Relaxed structures: Sc3VO7

In Sc3VO7, one V atom in 4 was replaced by Zr, Mo or Sn. All runs used one cell of 44 atoms, in which the atoms and the lattice relaxed.

Sc3VO7 (C2221), relaxed in r2SCAN:
{"group": "C222_1", "cell": {"a": 7.124, "b": 9.779, "c": 6.895}, "sites": [["O", "4b", 0, 0.1265, 0.25], ["O", "4b", 0, 0.1461, 0.75], ["O", "4b", 0, 0.4314, 0.75], ["O", "8c", 0.1711, 0.3713, 0.0558], ["O", "8c", 0.205, 0.3735, 0.4761], ["Sc", "4a", 0.0581, 0, 0], ["Sc", "8c", 0.2294, 0.2712, 0.762], ["V", "4a", 0.0132, 0.5, 0]]}

Sc3VO7 (C2221), relaxed in PBEsol:
{"group": "C222_1", "cell": {"a": 7.091, "b": 9.732, "c": 6.869}, "sites": [["O", "4b", 0, 0.1266, 0.25], ["O", "4b", 0, 0.1454, 0.75], ["O", "4b", 0, 0.43, 0.75], ["O", "8c", 0.1712, 0.3709, 0.0584], ["O", "8c", 0.2056, 0.3734, 0.4767], ["Sc", "4a", 0.0581, 0, 0], ["Sc", "8c", 0.2288, 0.2722, 0.7632], ["V", "4a", 0.013, 0.5, 0]]}

Sc3VO7 (C2221), relaxed in r2SCAN+rVV10:
{"group": "C222_1", "cell": {"a": 7.094, "b": 9.753, "c": 6.881}, "sites": [["O", "4b", 0, 0.127, 0.25], ["O", "4b", 0, 0.1454, 0.75], ["O", "4b", 0, 0.4311, 0.75], ["O", "8c", 0.1721, 0.3712, 0.0558], ["O", "8c", 0.2048, 0.3736, 0.4758], ["Sc", "4a", 0.0566, 0, 0], ["Sc", "8c", 0.2294, 0.2715, 0.7622], ["V", "4a", 0.0129, 0.5, 0]]}

Zr substituting for V in Sc3VO7 (C2221), 1 in 4, relaxed in r2SCAN:
{"group": "C2", "cell": {"a": 16.938, "b": 7.136, "c": 9.841, "beta": 124.63}, "sites": [["O", "4c", 0.0094, 0.0212, 0.3771], ["O", "4c", 0.0136, 0.5449, 0.892], ["O", "4c", 0.0181, 0.4695, 0.3855], ["O", "4c", 0.0299, 0.9182, 0.9035], ["O", "4c", 0.121, 0.2462, 0.9802], ["O", "4c", 0.1229, 0.2515, 0.2541], ["O", "4c", 0.1246, 0.749, 0.1962], ["O", "4c", 0.1305, 0.7475, 0.7579], ["O", "4c", 0.1314, 0.2524, 0.7161], ["O", "4c", 0.1372, 0.7571, 0.4933], ["O", "4c", 0.217, 0.0938, 0.5878], ["O", "4c", 0.2214, 0.5662, 0.0993], ["O", "4c", 0.2336, 0.9548, 0.1082], ["O", "4c", 0.2378, 0.4573, 0.6121], ["Sc", "2a", 0, 0.3035, 0], ["Sc", "2b", 0, 0.7723, 0.5], ["Sc", "4c", 0.1207, 0.4817, 0.8522], ["Sc", "4c", 0.121, 0.9774, 0.3484], ["Sc", "4c", 0.1284, 0.5232, 0.3636], ["Sc", "4c", 0.1317, 0.0155, 0.8605], ["Sc", "4c", 0.2462, 0.1939, 0.2452], ["V", "2a", 0, 0.7625, 0], ["V", "4c", 0.2485, 0.7357, 0.247], ["Zr", "2b", 0, 0.2477, 0.5]]}

Zr substituting for V in Sc3VO7 (C2221), 1 in 4, relaxed in PBEsol:
{"group": "C2", "cell": {"a": 16.873, "b": 7.097, "c": 9.798, "beta": 124.66}, "sites": [["O", "4c", 0.0088, 0.5195, 0.8766], ["O", "4c", 0.0137, 0.0444, 0.3917], ["O", "4c", 0.0187, 0.97, 0.8864], ["O", "4c", 0.0311, 0.4183, 0.4045], ["O", "4c", 0.1209, 0.7458, 0.4811], ["O", "4c", 0.1228, 0.7521, 0.754], ["O", "4c", 0.1247, 0.2475, 0.6978], ["O", "4c", 0.1306, 0.2472, 0.258], ["O", "4c", 0.131, 0.7529, 0.2177], ["O", "4c", 0.1379, 0.2578, 0.9945], ["O", "4c", 0.2141, 0.5958, 0.0841], ["O", "4c", 0.221, 0.0647, 0.5995], ["O", "4c", 0.2337, 0.455, 0.6085], ["O", "4c", 0.2384, 0.9581, 0.1122], ["Sc", "2a", 0, 0.2722, 0], ["Sc", "2b", 0, 0.8042, 0.5], ["Sc", "4c", 0.1199, 0.4769, 0.846], ["Sc", "4c", 0.1204, 0.9817, 0.3516], ["Sc", "4c", 0.1283, 0.0234, 0.8634], ["Sc", "4c", 0.1321, 0.5157, 0.36], ["Sc", "4c", 0.2459, 0.6943, 0.7446], ["V", "2b", 0, 0.2614, 0.5], ["V", "4c", 0.2488, 0.2364, 0.748], ["Zr", "2a", 0, 0.7475, 0]]}

Zr substituting for V in Sc3VO7 (C2221), 1 in 4, relaxed in r2SCAN+rVV10:
{"group": "C2", "cell": {"a": 16.899, "b": 7.099, "c": 9.815, "beta": 124.61}, "sites": [["O", "4c", 0.0094, 0.5209, 0.877], ["O", "4c", 0.0138, 0.045, 0.3921], ["O", "4c", 0.018, 0.9723, 0.8862], ["O", "4c", 0.0296, 0.4196, 0.4031], ["O", "4c", 0.1209, 0.7457, 0.4805], ["O", "4c", 0.1228, 0.7523, 0.7543], ["O", "4c", 0.1246, 0.2484, 0.6962], ["O", "4c", 0.1307, 0.2469, 0.2585], ["O", "4c", 0.1313, 0.7526, 0.2163], ["O", "4c", 0.138, 0.258, 0.9946], ["O", "4c", 0.2167, 0.5945, 0.0864], ["O", "4c", 0.222, 0.063, 0.6009], ["O", "4c", 0.2332, 0.454, 0.6077], ["O", "4c", 0.2378, 0.9575, 0.1125], ["Sc", "2a", 0, 0.2669, 0], ["Sc", "2b", 0, 0.8022, 0.5], ["Sc", "4c", 0.1207, 0.4778, 0.8474], ["Sc", "4c", 0.1211, 0.9817, 0.3527], ["Sc", "4c", 0.1287, 0.0234, 0.8638], ["Sc", "4c", 0.1316, 0.5149, 0.3597], ["Sc", "4c", 0.2458, 0.6961, 0.744], ["V", "2b", 0, 0.262, 0.5], ["V", "4c", 0.2486, 0.2362, 0.7474], ["Zr", "2a", 0, 0.7474, 0]]}

Mo substituting for V in Sc3VO7 (C2221), 1 in 4, spin-polarized, relaxed in r2SCAN:
{"group": "C2", "cell": {"a": 16.987, "b": 7.147, "c": 9.834, "beta": 125.29}, "sites": [["Mo", "2a", 0, 0.7591, 0], ["O", "4c", 0.0113, 0.0424, 0.3838], ["O", "4c", 0.0127, 0.5424, 0.8877], ["O", "4c", 0.0232, 0.4222, 0.3901], ["O", "4c", 0.0331, 0.923, 0.9021], ["O", "4c", 0.1232, 0.2459, 0.2493], ["O", "4c", 0.1247, 0.748, 0.4802], ["O", "4c", 0.1255, 0.2521, 0.9778], ["O", "4c", 0.1257, 0.7541, 0.2002], ["O", "4c", 0.1257, 0.247, 0.6906], ["O", "4c", 0.1264, 0.7527, 0.7528], ["O", "4c", 0.2199, 0.5861, 0.0904], ["O", "4c", 0.2272, 0.0723, 0.5972], ["O", "4c", 0.2368, 0.4542, 0.6125], ["O", "4c", 0.2389, 0.9588, 0.1108], ["Sc", "2a", 0, 0.3016, 0], ["Sc", "2b", 0, 0.809, 0.5], ["Sc", "4c", 0.1201, 0.4798, 0.8462], ["Sc", "4c", 0.1221, 0.9817, 0.3586], ["Sc", "4c", 0.1313, 0.5179, 0.3649], ["Sc", "4c", 0.1336, 0.0229, 0.8594], ["Sc", "4c", 0.2492, 0.1919, 0.2484], ["V", "2b", 0, 0.2634, 0.5], ["V", "4c", 0.2466, 0.2381, 0.7475]]}

Mo substituting for V in Sc3VO7 (C2221), 1 in 4, spin-polarized, relaxed in PBEsol:
{"group": "C2", "cell": {"a": 16.927, "b": 7.113, "c": 9.785, "beta": 125.3}, "sites": [["Mo", "2a", 0, 0.7585, 0], ["O", "4c", 0.0112, 0.0426, 0.384], ["O", "4c", 0.0123, 0.541, 0.8868], ["O", "4c", 0.0251, 0.4217, 0.3926], ["O", "4c", 0.0337, 0.9229, 0.9017], ["O", "4c", 0.1234, 0.2461, 0.2496], ["O", "4c", 0.1242, 0.7477, 0.4802], ["O", "4c", 0.1252, 0.247, 0.6913], ["O", "4c", 0.1255, 0.252, 0.9784], ["O", "4c", 0.1261, 0.7543, 0.2019], ["O", "4c", 0.1262, 0.7526, 0.7526], ["O", "4c", 0.2188, 0.5864, 0.088], ["O", "4c", 0.2264, 0.0711, 0.5966], ["O", "4c", 0.2369, 0.4551, 0.6125], ["O", "4c", 0.2392, 0.9594, 0.1112], ["Sc", "2a", 0, 0.3014, 0], ["Sc", "2b", 0, 0.8091, 0.5], ["Sc", "4c", 0.1197, 0.4788, 0.8447], ["Sc", "4c", 0.1219, 0.9815, 0.3579], ["Sc", "4c", 0.1324, 0.5188, 0.3644], ["Sc", "4c", 0.134, 0.0235, 0.8591], ["Sc", "4c", 0.2496, 0.1923, 0.2493], ["V", "2b", 0, 0.2636, 0.5], ["V", "4c", 0.2475, 0.2389, 0.749]]}

Mo substituting for V in Sc3VO7 (C2221), 1 in 4, spin-polarized, relaxed in r2SCAN+rVV10:
{"group": "C2", "cell": {"a": 16.953, "b": 7.115, "c": 9.808, "beta": 125.27}, "sites": [["Mo", "2a", 0, 0.759, 0], ["O", "4c", 0.0114, 0.0425, 0.384], ["O", "4c", 0.0129, 0.5424, 0.8878], ["O", "4c", 0.0233, 0.4233, 0.3902], ["O", "4c", 0.0327, 0.9247, 0.9015], ["O", "4c", 0.1232, 0.246, 0.2498], ["O", "4c", 0.1247, 0.7478, 0.4807], ["O", "4c", 0.1255, 0.2522, 0.9786], ["O", "4c", 0.1257, 0.2473, 0.6913], ["O", "4c", 0.1258, 0.7539, 0.2005], ["O", "4c", 0.1264, 0.7527, 0.7532], ["O", "4c", 0.2198, 0.5853, 0.0901], ["O", "4c", 0.227, 0.0709, 0.5976], ["O", "4c", 0.2367, 0.4538, 0.6124], ["O", "4c", 0.2385, 0.9586, 0.1108], ["Sc", "2a", 0, 0.2999, 0], ["Sc", "2b", 0, 0.8072, 0.5], ["Sc", "4c", 0.1201, 0.4798, 0.8458], ["Sc", "4c", 0.1218, 0.9815, 0.358], ["Sc", "4c", 0.1313, 0.5175, 0.3645], ["Sc", "4c", 0.1337, 0.023, 0.8594], ["Sc", "4c", 0.2492, 0.1936, 0.2487], ["V", "2b", 0, 0.2629, 0.5], ["V", "4c", 0.2465, 0.2384, 0.7475]]}

Sn substituting for V in Sc3VO7 (C2221), 1 in 4, relaxed in r2SCAN:
{"group": "C2", "cell": {"a": 16.92, "b": 7.134, "c": 9.813, "beta": 124.62}, "sites": [["O", "4c", 0.0104, 0.5275, 0.8787], ["O", "4c", 0.0129, 0.0441, 0.3907], ["O", "4c", 0.0167, 0.9662, 0.8852], ["O", "4c", 0.0292, 0.4192, 0.4017], ["O", "4c", 0.1222, 0.7469, 0.4809], ["O", "4c", 0.1234, 0.7508, 0.754], ["O", "4c", 0.1244, 0.2499, 0.6952], ["O", "4c", 0.1295, 0.2488, 0.2572], ["O", "4c", 0.1303, 0.7521, 0.2109], ["O", "4c", 0.1347, 0.2554, 0.9906], ["O", "4c", 0.219, 0.59, 0.0882], ["O", "4c", 0.222, 0.0692, 0.5991], ["O", "4c", 0.2346, 0.4551, 0.6083], ["O", "4c", 0.2372, 0.9559, 0.1121], ["Sc", "2a", 0, 0.2699, 0], ["Sc", "2b", 0, 0.8029, 0.5], ["Sc", "4c", 0.1206, 0.4776, 0.8484], ["Sc", "4c", 0.1218, 0.9813, 0.353], ["Sc", "4c", 0.1281, 0.0218, 0.8632], ["Sc", "4c", 0.1322, 0.5165, 0.3606], ["Sc", "4c", 0.2469, 0.6938, 0.7457], ["Sn", "2a", 0, 0.7476, 0], ["V", "2b", 0, 0.264, 0.5], ["V", "4c", 0.2494, 0.2358, 0.75]]}

Sn substituting for V in Sc3VO7 (C2221), 1 in 4, relaxed in PBEsol:
{"group": "C2", "cell": {"a": 16.855, "b": 7.097, "c": 9.771, "beta": 124.57}, "sites": [["O", "4c", 0.0097, 0.0247, 0.3776], ["O", "4c", 0.0129, 0.5433, 0.8904], ["O", "4c", 0.0169, 0.4697, 0.3858], ["O", "4c", 0.0308, 0.9186, 0.9031], ["O", "4c", 0.122, 0.2463, 0.9818], ["O", "4c", 0.1232, 0.2514, 0.2543], ["O", "4c", 0.1244, 0.7484, 0.1969], ["O", "4c", 0.1299, 0.748, 0.7577], ["O", "4c", 0.1302, 0.2529, 0.7133], ["O", "4c", 0.136, 0.7563, 0.4924], ["O", "4c", 0.2162, 0.0926, 0.5846], ["O", "4c", 0.2218, 0.5672, 0.0996], ["O", "4c", 0.2346, 0.9551, 0.1085], ["O", "4c", 0.2377, 0.4571, 0.6122], ["Sc", "2a", 0, 0.303, 0], ["Sc", "2b", 0, 0.7669, 0.5], ["Sc", "4c", 0.1198, 0.9772, 0.3464], ["Sc", "4c", 0.1219, 0.4813, 0.8531], ["Sc", "4c", 0.1282, 0.5226, 0.3632], ["Sc", "4c", 0.1327, 0.0165, 0.8602], ["Sc", "4c", 0.2465, 0.1942, 0.245], ["Sn", "2b", 0, 0.2473, 0.5], ["V", "2a", 0, 0.7626, 0], ["V", "4c", 0.2495, 0.7365, 0.2507]]}

Sn substituting for V in Sc3VO7 (C2221), 1 in 4, relaxed in r2SCAN+rVV10:
{"group": "C2", "cell": {"a": 16.881, "b": 7.101, "c": 9.788, "beta": 124.59}, "sites": [["O", "4c", 0.0104, 0.5273, 0.8786], ["O", "4c", 0.0131, 0.0442, 0.3907], ["O", "4c", 0.0168, 0.9685, 0.886], ["O", "4c", 0.0291, 0.4201, 0.4015], ["O", "4c", 0.1221, 0.7464, 0.4811], ["O", "4c", 0.1234, 0.7515, 0.7543], ["O", "4c", 0.1244, 0.2494, 0.6953], ["O", "4c", 0.1296, 0.2481, 0.2577], ["O", "4c", 0.1302, 0.7524, 0.2113], ["O", "4c", 0.1353, 0.2562, 0.9918], ["O", "4c", 0.2187, 0.5905, 0.0871], ["O", "4c", 0.2226, 0.0663, 0.6005], ["O", "4c", 0.2343, 0.4543, 0.6079], ["O", "4c", 0.2372, 0.9562, 0.1123], ["Sc", "2a", 0, 0.2657, 0], ["Sc", "2b", 0, 0.8017, 0.5], ["Sc", "4c", 0.1204, 0.478, 0.8476], ["Sc", "4c", 0.122, 0.9813, 0.3534], ["Sc", "4c", 0.1283, 0.0222, 0.8631], ["Sc", "4c", 0.1321, 0.5161, 0.3599], ["Sc", "4c", 0.2466, 0.6956, 0.7448], ["Sn", "2a", 0, 0.7477, 0], ["V", "2b", 0, 0.2634, 0.5], ["V", "4c", 0.2495, 0.2363, 0.7502]]}
